Relaxed structures from a DFT study of rutile TiO2 with 2 Al for Ti and 1 O vacancy in 16 formula units; lowest arrangement found, (001) film at -1% biaxial strain

They can include metastable forms, forms that only their symmetry keeps from distorting, and reference structures, such as a clean host or a free molecule. Many lattices were held, and may come from another functional. Learned potentials proposed many of the starting structures, and made any amorphous part.

A crystal, started in the rutile structure (Al2Ti14O31), relaxed in PBEsol while clamped as a (001) film:
{"group": "Cm", "cell": {"a": 11.805, "b": 12.699, "c": 8.761, "beta": 132.35}, "sites": [["Al", "2a", 0.1334, 0.5, 0.506], ["Al", "2a", 0.3759, 0.5, 0.5061], ["O", "2a", 0.0898, 0, 0.6809], ["O", "2a", 0.094, 0.5, 0.6807], ["O", "2a", 0.1589, 0, 0.3149], ["O", "2a", 0.1617, 0.5, 0.3202], ["O", "2a", 0.3502, 0.5, 0.6974], ["O", "2a", 0.3815, 0.5, 0.2887], ["O", "2a", 0.4103, 0, 0.2889], ["O", "4b", 0.0996, 0.2508, 0.1959], ["O", "4b", 0.1118, 0.4032, 0.982], ["O", "4b", 0.1272, 0.3492, 0.5009], ["O", "4b", 0.1292, 0.1486, 0.5044], ["O", "4b", 0.1297, 0.0967, 0.002], ["O", "4b", 0.1542, 0.25, 0.805], ["O", "4b", 0.3498, 0.2501, 0.1961], ["O", "4b", 0.3732, 0.0968, 0.982], ["O", "4b", 0.3751, 0.4033, 0.0018], ["O", "4b", 0.3769, 0.3495, 0.5009], ["O", "4b", 0.3776, 0.1488, 0.5038], ["O", "4b", 0.4044, 0.2541, 0.8054], ["Ti", "2a", 0.0259, 0.5, 0.0486], ["Ti", "2a", 0.0813, 0, 0.4457], ["Ti", "2a", 0.2289, 0.5, 0.964], ["Ti", "2a", 0.2382, 0, 0.9639], ["Ti", "2a", 0.3676, 0, 0.446], ["Ti", "2a", 0.4912, 0.5, 0.9791], ["Ti", "4b", 0.0067, 0.2501, 0.5028], ["Ti", "4b", 0.1291, 0.2484, 0.0009], ["Ti", "4b", 0.2568, 0.255, 0.5032], ["Ti", "4b", 0.3796, 0.2516, 0.0011]]}

A crystal, started in the rutile structure (Al2Ti14O31), relaxed in r2SCAN+rVV10 while clamped as a (001) film:
{"group": "Fmm2", "cell": {"a": 11.841, "b": 12.67, "c": 12.913}, "sites": [["Al", "8d", 0.1211, 0, 0.7507], ["O", "4a", 0, 0, 0.155], ["O", "4a", 0, 0, 0.6579], ["O", "4a", 0, 0, 0.8462], ["O", "8b", 0.25, 0.25, 0.0961], ["O", "8b", 0.25, 0.25, 0.4005], ["O", "8c", 0, 0.2452, 0.9007], ["O", "8c", 0, 0.2488, 0.596], ["O", "8d", 0.2355, 0, 0.6426], ["O", "8d", 0.2466, 0, 0.8383], ["O", "16e", 0.1192, 0.0968, 0.4883], ["O", "16e", 0.1243, 0.1487, 0.2504], ["O", "16e", 0.1249, 0.1503, 0.7482], ["O", "16e", 0.1272, 0.0968, 0.9992], ["Ti", "4a", 0, 0, 0.5219], ["Ti", "4a", 0, 0, 0.9874], ["Ti", "8b", 0.25, 0.25, 0.2496], ["Ti", "8c", 0, 0.2443, 0.7497], ["Ti", "8d", 0.143, 0, 0.221], ["Ti", "8d", 0.2455, 0, 0.4799], ["Ti", "16e", 0.1247, 0.2484, 0.9986]]}

A crystal, started in the rutile structure (Al2Ti14O31), relaxed in LDA while clamped as a (001) film:
{"group": "Fmm2", "cell": {"a": 11.729, "b": 12.585, "c": 12.819}, "sites": [["Al", "8d", 0.1211, 0, 0.7509], ["O", "4a", 0, 0, 0.1548], ["O", "4a", 0, 0, 0.6577], ["O", "4a", 0, 0, 0.8469], ["O", "8b", 0.25, 0.25, 0.0963], ["O", "8b", 0.25, 0.25, 0.4005], ["O", "8c", 0, 0.2455, 0.9007], ["O", "8c", 0, 0.2491, 0.5962], ["O", "8d", 0.2349, 0, 0.6418], ["O", "8d", 0.248, 0, 0.8382], ["O", "16e", 0.1192, 0.0971, 0.4884], ["O", "16e", 0.1242, 0.1485, 0.2501], ["O", "16e", 0.125, 0.1504, 0.7484], ["O", "16e", 0.1274, 0.0968, 0.9993], ["Ti", "4a", 0, 0, 0.5213], ["Ti", "4a", 0, 0, 0.9886], ["Ti", "8b", 0.25, 0.25, 0.2493], ["Ti", "8c", 0, 0.2449, 0.7495], ["Ti", "8d", 0.1433, 0, 0.2208], ["Ti", "8d", 0.2456, 0, 0.4805], ["Ti", "16e", 0.1248, 0.2486, 0.9985]]}
